Relaxed surfaces of MgLiAsTeCs2 (P21/m)

Miller indices refer to the conventional cell with roughly a = 9.7 Å, b = 4.8 Å, c = 8.2 Å, beta = 90.3°. A slab's termination, or an adsorbate's site, needn't be the most stable one. Unless it was free, the lattice is the bulk crystal's, which may come from another functional.

A (001) slab (4 As, 8 Cs, 4 Li, 4 Mg and 4 Te atoms), relaxed in r2SCAN+rVV10:
24
Lattice="4.7266 0 0 0 9.6984 0 0 0 30.9345" pbc="T T F"
Cs 1.182 8.566 8.183
Cs 1.182 3.491 8.35
Te 3.545 6.059 9.719
As 3.545 1.134 9.874
Mg 1.182 1.061 11.233
Li 3.545 3.456 11.233
Li 1.182 6.187 11.259
Mg 3.545 8.554 11.29
As 1.182 8.49 12.654
Te 1.182 3.578 12.765
Cs 3.545 6.109 14.172
Cs 3.545 1.096 14.315
Cs 1.182 8.497 16.619
Cs 1.182 3.484 16.763
Te 3.545 6.016 18.169
As 3.545 1.103 18.28
Mg 1.182 1.04 19.644
Li 3.545 3.406 19.676
Li 1.182 6.137 19.702
Mg 3.545 8.533 19.702
As 1.182 8.46 21.06
Te 1.182 3.534 21.215
Cs 3.545 6.103 22.585
Cs 3.545 1.027 22.751

A (001) slab (6 As, 12 Cs, 6 Li, 6 Mg and 6 Te atoms), relaxed in r2SCAN+rVV10 with the first 12 atoms held:
36
Lattice="4.7266 0 0 0 9.6984 0 0 0 39.3572" pbc="T T F"
Cs 1.182 8.495 16.613
Cs 1.182 3.483 16.76
Te 3.545 6.019 18.169
As 3.545 1.096 18.278
Mg 1.182 1.028 19.64
Li 3.545 3.409 19.652
Li 1.182 6.15 19.705
Mg 3.545 8.53 19.717
As 1.182 8.463 21.079
Te 1.182 3.54 21.188
Cs 3.545 6.076 22.597
Cs 3.545 1.064 22.745
Cs 1.182 8.566 8.183
Cs 1.182 3.491 8.35
Te 3.545 6.059 9.719
As 3.545 1.134 9.874
Mg 1.182 1.061 11.233
Li 3.545 3.456 11.233
Li 1.182 6.187 11.259
Mg 3.545 8.554 11.29
As 1.182 8.49 12.654
Te 1.182 3.578 12.765
Cs 3.545 6.109 14.172
Cs 3.545 1.096 14.315
Cs 1.182 8.462 25.042
Cs 1.182 3.449 25.186
Te 3.545 5.981 26.592
As 3.545 1.068 26.703
Mg 1.182 1.005 28.067
Li 3.545 3.371 28.098
Li 1.182 6.102 28.125
Mg 3.545 8.498 28.125
As 1.182 8.425 29.483
Te 1.182 3.499 29.638
Cs 3.545 6.068 31.007
Cs 3.545 0.992 31.174
